Relaxed point defects in SeAg2K4 (I-42d)

Each is one defect in a periodic cell, named by the atoms that it adds and removes. Nearby atoms may have rearranged, and its site needn't be the most stable one. Unless it was free, the lattice is the bulk crystal's, which may come from another functional.

One Ag vacancy (Ag19K40Se10, net moment 1 μB), relaxed in r2SCAN+rVV10:
69
Lattice="-9.9105 -9.9105 0 0 9.9105 9.9394 -14.8658 -4.9553 -14.9091" pbc="T T T"
Se -19.844 -9.941 -14.899
K -19.148 -8.106 -12.079
K -20.411 -11.681 -12.047
Ag -22.296 -8.863 -11.173
K -15.533 -8.102 -10.286
K -14.203 -1.771 -10.252
Se -14.86 -4.932 -9.959
K -18.03 -4.272 -9.59
Ag -18.755 -7.433 -8.703
Ag -10.979 -2.484 -8.684
K -18.021 -10.582 -7.792
K -21.614 -9.237 -7.791
Se -14.866 0.003 -7.447
K -15.525 -6.745 -7.133
K -14.167 -3.156 -7.107
Ag -22.295 -6.003 -6.223
Ag -12.378 -6.022 -6.222
Ag -17.287 -3.902 -6.206
K -19.143 -6.762 -5.324
K -20.409 -3.189 -5.348
K -10.579 -3.165 -5.291
Se -9.911 -0.003 -4.959
K -13.076 -9.241 -4.63
K -16.662 -0.665 -4.635
K -6.748 -0.665 -4.618
K -13.067 0.692 -4.618
Ag -15.938 -7.419 -3.747
Ag -13.807 -2.475 -3.719
Ag -15.938 2.489 -3.728
K -13.098 4.363 -2.853
K -13.081 -5.638 -2.835
K -16.664 -4.28 -2.816
K -6.756 -4.276 -2.823
Se -9.913 -4.974 -2.463
Se -19.843 -4.929 -2.497
K -9.244 1.807 -2.152
K -10.591 -1.801 -2.128
Ag -12.394 1.089 -1.254
Ag -12.397 -8.863 -1.246
Ag -7.453 -1.085 -1.225
Ag -17.294 -1.044 -1.242
K -5.637 1.786 -0.351
K -14.174 -1.795 -0.331
K -4.301 -1.813 -0.341
Se -14.886 -4.956 -0.005
K -11.749 -5.635 0.333
K -11.707 4.274 0.334
K -8.125 5.626 0.346
K -8.144 -4.364 0.363
Ag -8.852 2.468 1.234
Ag -10.975 -2.507 1.255
K -8.12 -0.697 2.139
K -11.705 0.658 2.139
K -1.835 0.672 2.145
Se -14.864 0.001 2.483
Se -4.97 -0.002 2.485
K -14.2 -3.161 2.83
K -5.63 3.162 2.82
Ag -2.481 3.901 3.728
Ag -7.436 6.021 3.73
K -10.586 -3.165 4.637
K -9.232 3.158 4.618
Se -9.916 -0.002 4.967
K -6.754 -0.675 5.312
Ag -6.031 2.483 6.206
Ag -3.893 7.43 6.216
K -3.163 4.283 7.11
K -9.25 1.774 7.767
K -0.677 8.12 7.796
